Relaxed structures from a DFT study of (CH3)3CNH adsorbed on Hf/N-terminated HfN(100)

They can include metastable forms and reference structures, such as a clean host or a free molecule. Learned potentials proposed many of the starting structures, and made any amorphous part.

A slab (C4H10Hf40N41), relaxed in rev-vdW-DF2 with the first 40 atoms held:
95
Lattice="10.1277 0 0 0 10.1277 0 0 0 25" pbc="T T F"
N 0.01 0 6
Hf 5.074 0 6
N 3.048 1.013 6
Hf 8.112 1.013 6
Hf 1.023 2.026 6
N 6.087 2.026 6
Hf 4.061 3.038 6
N 9.125 3.038 6
N 2.035 4.051 6
Hf 7.099 4.051 6
Hf 0.01 5.064 6
N 5.074 5.064 6
Hf 3.048 6.077 6
N 8.112 6.077 6
N 1.023 7.089 6
Hf 6.087 7.089 6
N 4.061 8.102 6
Hf 9.125 8.102 6
Hf 2.035 9.115 6
N 7.099 9.115 6
Hf 0.01 0 8.265
N 5.074 0 8.265
Hf 3.048 1.013 8.265
N 8.112 1.013 8.265
N 1.023 2.026 8.265
Hf 6.087 2.026 8.265
N 4.061 3.038 8.265
Hf 9.125 3.038 8.265
Hf 2.035 4.051 8.265
N 7.099 4.051 8.265
N 0.01 5.064 8.265
Hf 5.074 5.064 8.265
N 3.048 6.077 8.265
Hf 8.112 6.077 8.265
Hf 1.023 7.089 8.265
N 6.087 7.089 8.265
Hf 4.061 8.102 8.265
N 9.125 8.102 8.265
N 2.035 9.115 8.265
Hf 7.099 9.115 8.265
Hf 5.083 0.028 10.53
N 3.05 1.013 10.547
Hf 8.09 1.027 10.526
Hf 1.028 2.022 10.532
Hf 4.083 3.02 10.526
Hf 7.087 4.028 10.529
Hf 0.005 5.066 10.527
Hf 3.048 6.073 10.528
N 1.025 7.09 10.548
Hf 6.09 7.09 10.53
Hf 9.128 8.104 10.53
Hf 2.041 9.118 10.533
N 0.002 0.004 10.561
N 6.089 2.026 10.585
N 9.124 3.037 10.561
N 2.044 4.046 10.557
N 5.073 5.06 10.559
N 8.108 6.069 10.561
N 4.068 8.11 10.556
N 7.098 9.118 10.559
Hf 3.042 1.012 12.72
Hf 9.139 3.042 12.71
Hf 2.029 4.06 12.704
Hf 5.073 5.07 12.713
Hf 8.116 6.081 12.712
Hf 1.024 7.089 12.712
Hf 4.057 8.091 12.703
Hf 7.105 9.107 12.71
Hf 0.018 10.123 12.71
N 8.121 1.008 12.808
N 4.051 3.048 12.789
N 7.106 4.051 12.826
N 5.077 10.119 12.802
N 1.022 2.028 12.856
N 0.007 5.066 12.852
N 3.049 6.073 12.854
N 6.088 7.089 12.855
N 9.127 8.107 12.855
N 2.041 9.11 12.857
Hf 6.075 2.022 13.012
H 3.72 0.391 14.978
N 6.005 2.008 15.099
H 3.333 2.156 15.262
H 6.857 2.402 15.516
C 3.741 1.231 15.704
H 5.786 9.523 15.823
C 5.186 1.458 16.182
H 3.087 0.93 16.536
C 5.765 0.111 16.662
H 6.798 0.246 17.019
H 4.72 3.408 17.033
C 5.152 2.45 17.358
H 5.17 9.799 17.48
H 6.174 2.642 17.722
H 4.559 2.063 18.201

A slab (C4H10Hf40N41), relaxed in rev-vdW-DF2 with the first 40 atoms held:
95
Lattice="10.1277 0 0 0 10.1277 0 0 0 25" pbc="T T F"
N 0.01 0 6
Hf 5.074 0 6
N 3.048 1.013 6
Hf 8.112 1.013 6
Hf 1.023 2.026 6
N 6.087 2.026 6
Hf 4.061 3.038 6
N 9.125 3.038 6
N 2.035 4.051 6
Hf 7.099 4.051 6
Hf 0.01 5.064 6
N 5.074 5.064 6
Hf 3.048 6.077 6
N 8.112 6.077 6
N 1.023 7.089 6
Hf 6.087 7.089 6
N 4.061 8.102 6
Hf 9.125 8.102 6
Hf 2.035 9.115 6
N 7.099 9.115 6
Hf 0.01 0 8.265
N 5.074 0 8.265
Hf 3.048 1.013 8.265
N 8.112 1.013 8.265
N 1.023 2.026 8.265
Hf 6.087 2.026 8.265
N 4.061 3.038 8.265
Hf 9.125 3.038 8.265
Hf 2.035 4.051 8.265
N 7.099 4.051 8.265
N 0.01 5.064 8.265
Hf 5.074 5.064 8.265
N 3.048 6.077 8.265
Hf 8.112 6.077 8.265
Hf 1.023 7.089 8.265
N 6.087 7.089 8.265
Hf 4.061 8.102 8.265
N 9.125 8.102 8.265
N 2.035 9.115 8.265
Hf 7.099 9.115 8.265
Hf 5.074 0.003 10.53
Hf 8.135 1.001 10.528
Hf 1.008 2.003 10.527
Hf 4.059 3.041 10.529
Hf 7.097 4.046 10.526
Hf 0.014 5.069 10.532
N 5.072 5.066 10.548
Hf 3.045 6.082 10.534
N 1.023 7.091 10.549
Hf 6.09 7.089 10.528
Hf 9.144 8.124 10.526
Hf 2.008 9.123 10.529
N 0.009 0.002 10.587
N 3.045 1.011 10.56
N 6.094 2.021 10.561
N 9.127 3.037 10.56
N 2.031 4.043 10.561
N 8.117 6.085 10.556
N 4.053 8.109 10.556
N 7.103 9.114 10.559
Hf 3.056 1.018 12.712
Hf 6.081 2.03 12.712
Hf 9.12 3.052 12.709
Hf 2.04 4.059 12.71
Hf 5.074 5.065 12.711
Hf 8.103 6.07 12.703
Hf 1.024 7.083 12.722
Hf 4.072 8.098 12.704
Hf 7.092 9.114 12.712
N 8.111 1.02 12.821
N 1.026 2.033 12.813
N 9.115 8.094 12.789
N 2.045 9.116 12.798
N 5.074 0.001 12.854
N 4.056 3.04 12.855
N 7.097 4.048 12.852
N 0.006 5.063 12.855
N 3.053 6.082 12.858
N 6.09 7.09 12.854
Hf 0.013 10.114 13.016
H 1.677 7.815 15.016
H 10.046 7.327 15.149
N 0.021 10.035 15.102
H 9.799 0.781 15.515
C 0.787 7.759 15.677
C 0.444 9.164 16.2
H 2.514 9.839 16.16
H 1.051 7.08 16.501
H 8.541 8.598 16.746
C 1.693 9.749 16.889
C 9.432 9.03 17.227
H 1.475 0.627 17.281
H 9.158 10.021 17.622
H 2.036 9.119 17.727
H 9.72 8.393 18.078

A slab (C4H10Hf40N41), relaxed in rev-vdW-DF2 with the first 40 atoms held:
95
Lattice="10.1277 0 0 0 10.1277 0 0 0 25" pbc="T T F"
N 0.01 0 6
Hf 5.074 0 6
N 3.048 1.013 6
Hf 8.112 1.013 6
Hf 1.023 2.026 6
N 6.087 2.026 6
Hf 4.061 3.038 6
N 9.125 3.038 6
N 2.035 4.051 6
Hf 7.099 4.051 6
Hf 0.01 5.064 6
N 5.074 5.064 6
Hf 3.048 6.077 6
N 8.112 6.077 6
N 1.023 7.089 6
Hf 6.087 7.089 6
N 4.061 8.102 6
Hf 9.125 8.102 6
Hf 2.035 9.115 6
N 7.099 9.115 6
Hf 0.01 0 8.265
N 5.074 0 8.265
Hf 3.048 1.013 8.265
N 8.112 1.013 8.265
N 1.023 2.026 8.265
Hf 6.087 2.026 8.265
N 4.061 3.038 8.265
Hf 9.125 3.038 8.265
Hf 2.035 4.051 8.265
N 7.099 4.051 8.265
N 0.01 5.064 8.265
Hf 5.074 5.064 8.265
N 3.048 6.077 8.265
Hf 8.112 6.077 8.265
Hf 1.023 7.089 8.265
N 6.087 7.089 8.265
Hf 4.061 8.102 8.265
N 9.125 8.102 8.265
N 2.035 9.115 8.265
Hf 7.099 9.115 8.265
Hf 5.069 0.002 10.527
Hf 8.111 1.009 10.528
Hf 1.026 2.026 10.53
N 6.088 2.027 10.548
Hf 4.064 3.041 10.529
Hf 7.105 4.054 10.534
Hf 0.018 5.091 10.528
Hf 3.026 6.091 10.527
N 8.114 6.076 10.549
Hf 6.092 7.086 10.533
Hf 9.147 8.083 10.527
Hf 2.024 9.092 10.527
N 3.044 1.006 10.562
N 9.132 3.046 10.556
N 2.034 4.055 10.56
N 5.066 5.069 10.561
N 1.025 7.09 10.587
N 4.06 8.101 10.56
N 7.108 9.11 10.556
N 0.009 10.124 10.559
Hf 0.01 0.008 12.712
Hf 3.053 1.019 12.712
Hf 6.088 2.026 12.711
Hf 9.121 3.027 12.704
Hf 2.04 4.043 12.712
Hf 5.081 5.059 12.71
Hf 8.107 6.075 12.722
Hf 4.075 8.108 12.709
Hf 7.093 9.125 12.703
N 0.01 5.054 12.795
N 3.055 6.074 12.815
N 9.118 8.113 12.791
N 2.043 9.118 12.818
N 5.071 0.002 12.852
N 8.113 1.009 12.854
N 1.024 2.025 12.854
N 4.063 3.043 12.855
N 7.105 4.047 12.858
N 6.086 7.093 12.855
Hf 1.009 7.086 13.016
H 8.888 5.388 15.055
N 0.93 7.072 15.101
H 8.324 7.129 15.084
H 1.816 7.39 15.514
C 8.779 6.305 15.666
C 0.026 6.739 16.203
H 0.747 4.692 16.393
H 8.089 6.065 16.488
H 9.523 8.798 16.524
C 0.612 5.579 17.032
C 9.954 7.97 17.107
H 1.598 5.861 17.434
H 0.795 8.306 17.509
H 10.089 5.308 17.879
H 9.288 7.752 17.957

A slab (C4H10Hf40N41), relaxed in rev-vdW-DF2 with the first 40 atoms held:
95
Lattice="10.1277 0 0 0 10.1277 0 0 0 25" pbc="T T F"
N 0.01 0 6
Hf 5.074 0 6
N 3.048 1.013 6
Hf 8.112 1.013 6
Hf 1.023 2.026 6
N 6.087 2.026 6
Hf 4.061 3.038 6
N 9.125 3.038 6
N 2.035 4.051 6
Hf 7.099 4.051 6
Hf 0.01 5.064 6
N 5.074 5.064 6
Hf 3.048 6.077 6
N 8.112 6.077 6
N 1.023 7.089 6
Hf 6.087 7.089 6
N 4.061 8.102 6
Hf 9.125 8.102 6
Hf 2.035 9.115 6
N 7.099 9.115 6
Hf 0.01 0 8.265
N 5.074 0 8.265
Hf 3.048 1.013 8.265
N 8.112 1.013 8.265
N 1.023 2.026 8.265
Hf 6.087 2.026 8.265
N 4.061 3.038 8.265
Hf 9.125 3.038 8.265
Hf 2.035 4.051 8.265
N 7.099 4.051 8.265
N 0.01 5.064 8.265
Hf 5.074 5.064 8.265
N 3.048 6.077 8.265
Hf 8.112 6.077 8.265
Hf 1.023 7.089 8.265
N 6.087 7.089 8.265
Hf 4.061 8.102 8.265
N 9.125 8.102 8.265
N 2.035 9.115 8.265
Hf 7.099 9.115 8.265
Hf 8.113 1.024 10.53
Hf 1.023 2.015 10.531
Hf 4.07 3.047 10.539
N 9.121 3.042 10.548
Hf 7.082 4.058 10.543
Hf 0.007 5.056 10.521
Hf 3.065 6.079 10.508
N 8.107 6.082 10.55
Hf 6.07 7.085 10.501
Hf 9.128 8.11 10.52
Hf 2.052 9.109 10.541
Hf 5.063 10.116 10.541
N 3.05 1.014 10.568
N 6.085 2.023 10.565
N 2.038 4.053 10.561
N 5.07 5.069 10.606
N 1.029 7.083 10.56
N 4.065 8.095 10.609
N 7.097 9.114 10.55
N 0.013 10.124 10.55
Hf 0.011 0.004 12.709
Hf 3.049 0.996 12.727
Hf 6.084 2.039 12.726
Hf 9.121 3.037 12.709
Hf 2.018 4.033 12.707
N 2.97 6.05 12.704
Hf 8.121 6.077 12.695
Hf 1.007 7.091 12.706
N 6.164 7.117 12.687
Hf 7.115 9.126 12.695
N 0.007 5.061 12.846
N 9.124 8.104 12.846
N 8.111 1.02 12.857
N 1.023 2.018 12.857
N 4.057 3.051 12.863
N 7.087 4.067 12.871
Hf 5.056 5.126 12.871
Hf 4.091 8.04 12.874
N 2.048 9.096 12.865
N 5.078 10.114 12.869
N 4.505 6.546 14.712
H 3.555 6.24 14.963
H 7.214 6.353 15.271
H 6.763 8.093 15.26
C 6.666 7.144 15.818
C 5.197 6.758 16.008
H 4.535 8.825 16.206
H 5.646 4.642 16.283
C 5.14 5.457 16.827
H 7.16 7.278 16.792
C 4.494 7.886 16.782
H 3.434 7.634 16.945
H 4.094 5.155 16.993
H 5.624 5.571 17.81
H 4.96 8.062 17.765

A slab (C4H10Hf40N41), relaxed in rev-vdW-DF2 with the first 40 atoms held:
95
Lattice="10.1277 0 0 0 10.1277 0 0 0 25" pbc="T T F"
N 0.01 0 6
Hf 5.074 0 6
N 3.048 1.013 6
Hf 8.112 1.013 6
Hf 1.023 2.026 6
N 6.087 2.026 6
Hf 4.061 3.038 6
N 9.125 3.038 6
N 2.035 4.051 6
Hf 7.099 4.051 6
Hf 0.01 5.064 6
N 5.074 5.064 6
Hf 3.048 6.077 6
N 8.112 6.077 6
N 1.023 7.089 6
Hf 6.087 7.089 6
N 4.061 8.102 6
Hf 9.125 8.102 6
Hf 2.035 9.115 6
N 7.099 9.115 6
Hf 0.01 0 8.265
N 5.074 0 8.265
Hf 3.048 1.013 8.265
N 8.112 1.013 8.265
N 1.023 2.026 8.265
Hf 6.087 2.026 8.265
N 4.061 3.038 8.265
Hf 9.125 3.038 8.265
Hf 2.035 4.051 8.265
N 7.099 4.051 8.265
N 0.01 5.064 8.265
Hf 5.074 5.064 8.265
N 3.048 6.077 8.265
Hf 8.112 6.077 8.265
Hf 1.023 7.089 8.265
N 6.087 7.089 8.265
Hf 4.061 8.102 8.265
N 9.125 8.102 8.265
N 2.035 9.115 8.265
Hf 7.099 9.115 8.265
Hf 5.047 0.008 10.526
Hf 8.111 1.016 10.529
Hf 1.045 2.014 10.526
Hf 4.046 3.015 10.529
Hf 7.096 4.054 10.529
Hf 0.008 5.06 10.527
Hf 3.052 6.082 10.533
N 8.111 6.078 10.548
Hf 6.083 7.094 10.534
N 4.062 8.104 10.548
Hf 9.129 8.101 10.528
Hf 2.055 9.138 10.53
N 0.013 -0.001 10.558
N 3.047 1.015 10.586
N 6.083 2.023 10.561
N 9.132 3.034 10.562
N 2.037 4.05 10.56
N 5.069 5.056 10.561
N 1.028 7.098 10.555
N 7.092 9.121 10.557
Hf 0.002 0.001 12.71
Hf 6.094 2.029 12.713
Hf 9.117 3.043 12.711
Hf 2.029 4.064 12.709
Hf 5.078 5.07 12.711
Hf 8.112 6.078 12.712
Hf 1.014 7.084 12.703
Hf 4.064 8.097 12.721
Hf 7.11 9.111 12.704
N 1.017 2.033 12.811
N 4.062 3.043 12.823
N 2.025 9.112 12.8
N 5.086 10.124 12.79
N 8.112 1.014 12.853
N 7.094 4.053 12.854
N 0.007 5.061 12.853
N 3.044 6.075 12.855
N 6.09 7.095 12.859
N 9.129 8.102 12.855
Hf 3.053 1 13.014
H 3.132 8.275 14.994
N 3.083 0.934 15.101
H 4.801 8.991 15.213
H 2.858 1.847 15.515
C 3.829 8.784 15.693
H 1.155 9.355 15.971
C 3.192 10.092 16.193
H 4.002 8.081 16.522
C 1.796 9.772 16.765
H 5.091 0.75 16.914
H 1.319 0.563 17.14
C 4.085 0.537 17.307
H 1.844 9.044 17.592
H 3.661 1.48 17.687
H 4.178 9.969 18.156
